Relaxed crystal structures

CaMnSb2 (P4/nmm), relaxed in r2SCAN:
{"group": "P4/nmm", "origin": 2, "cell": {"a": 4.337, "c": 11.117}, "sites": [["Ca", "2c", 0.25, 0.25, 0.2757], ["Mn", "2a", 0.75, 0.25, 0], ["Sb", "2b", 0.75, 0.25, 0.5], ["Sb", "2c", 0.25, 0.25, 0.8473]]}

CaMnAs2 (P4/nmm), relaxed in r2SCAN:
{"group": "P4/nmm", "origin": 2, "cell": {"a": 3.975, "c": 10.649}, "sites": [["Ca", "2c", 0.25, 0.25, 0.2814], ["Mn", "2a", 0.75, 0.25, 0], ["As", "2b", 0.75, 0.25, 0.5], ["As", "2c", 0.25, 0.25, 0.8527]]}

CaMnSi2 (Cmcm), relaxed in r2SCAN:
{"group": "Cmcm", "cell": {"a": 4.169, "b": 17.55, "c": 4.02}, "sites": [["Ca", "4c", 0, 0.1, 0.25], ["Mn", "4c", 0, 0.749, 0.25], ["Si", "4c", 0, 0.465, 0.25], ["Si", "4c", 0, 0.3298, 0.25]]}

ThMnSi2 (Cmcm), relaxed in r2SCAN:
{"group": "Cmcm", "cell": {"a": 4.158, "b": 17.649, "c": 4.067}, "sites": [["Th", "4c", 0, 0.0994, 0.25], ["Mn", "4c", 0, 0.7516, 0.25], ["Si", "4c", 0, 0.466, 0.25], ["Si", "4c", 0, 0.3274, 0.25]]}

CaMnP2 (P21/m), relaxed in r2SCAN:
{"group": "P2_1/m", "cell": {"a": 3.932, "b": 3.765, "c": 10.316, "beta": 87.65}, "sites": [["Ca", "2e", 0.2177, 0.25, 0.2825], ["Mn", "2e", 0.7505, 0.25, -0.004], ["P", "2e", 0.6794, 0.25, 0.493], ["P", "2e", 0.2654, 0.25, 0.8589]]}

Na2MnP (P4/nmm), relaxed in r2SCAN:
{"group": "P4/nmm", "origin": 2, "cell": {"a": 4.07, "c": 11.039}, "sites": [["Na", "2c", 0.25, 0.25, 0.2205], ["Na", "2c", 0.25, 0.25, 0.5958], ["Mn", "2a", 0.75, 0.25, 0], ["P", "2c", 0.25, 0.25, 0.8744]]}

K2MnP (P4/nmm), relaxed in r2SCAN:
{"group": "P4/nmm", "origin": 2, "cell": {"a": 4.15, "c": 17.817}, "sites": [["K", "2c", 0.25, 0.25, 0.1606], ["K", "2c", 0.25, 0.25, 0.606], ["Mn", "2a", 0.75, 0.25, 0], ["P", "2c", 0.25, 0.25, 0.9258]]}

MnSiN2 (Pna21), relaxed in r2SCAN:
{"group": "Pna2_1", "cell": {"a": 5.234, "b": 6.445, "c": 5.075}, "sites": [["Mn", "4a", 0.0771, 0.6253, 0.992], ["Si", "4a", 0.0693, 0.1249, -0.0053], ["N", "4a", 0.0512, 0.0925, 0.336], ["N", "4a", 0.1111, 0.6578, 0.405]]}

Li2MnP (P4/nmm), relaxed in r2SCAN:
{"group": "P4/nmm", "origin": 2, "cell": {"a": 3.835, "c": 9.67}, "sites": [["Li", "2c", 0.25, 0.25, 0.2296], ["Li", "2c", 0.25, 0.25, 0.5897], ["Mn", "2a", 0.75, 0.25, 0], ["P", "2c", 0.25, 0.25, 0.8479]]}

Na2MnAs (P4/nmm), relaxed in r2SCAN:
{"group": "P4/nmm", "origin": 2, "cell": {"a": 4.182, "c": 11.249}, "sites": [["Na", "2c", 0.25, 0.25, 0.2224], ["Na", "2c", 0.25, 0.25, 0.5918], ["Mn", "2a", 0.75, 0.25, 0], ["As", "2c", 0.25, 0.25, 0.8669]]}

K2MnP (P4/nmm), relaxed in PBE:
{"group": "P4/nmm", "origin": 2, "cell": {"a": 4.027, "c": 18.083}, "sites": [["K", "2c", 0.25, 0.25, 0.1643], ["K", "2c", 0.25, 0.25, 0.6071], ["Mn", "2a", 0.75, 0.25, 0], ["P", "2c", 0.25, 0.25, 0.9303]]}
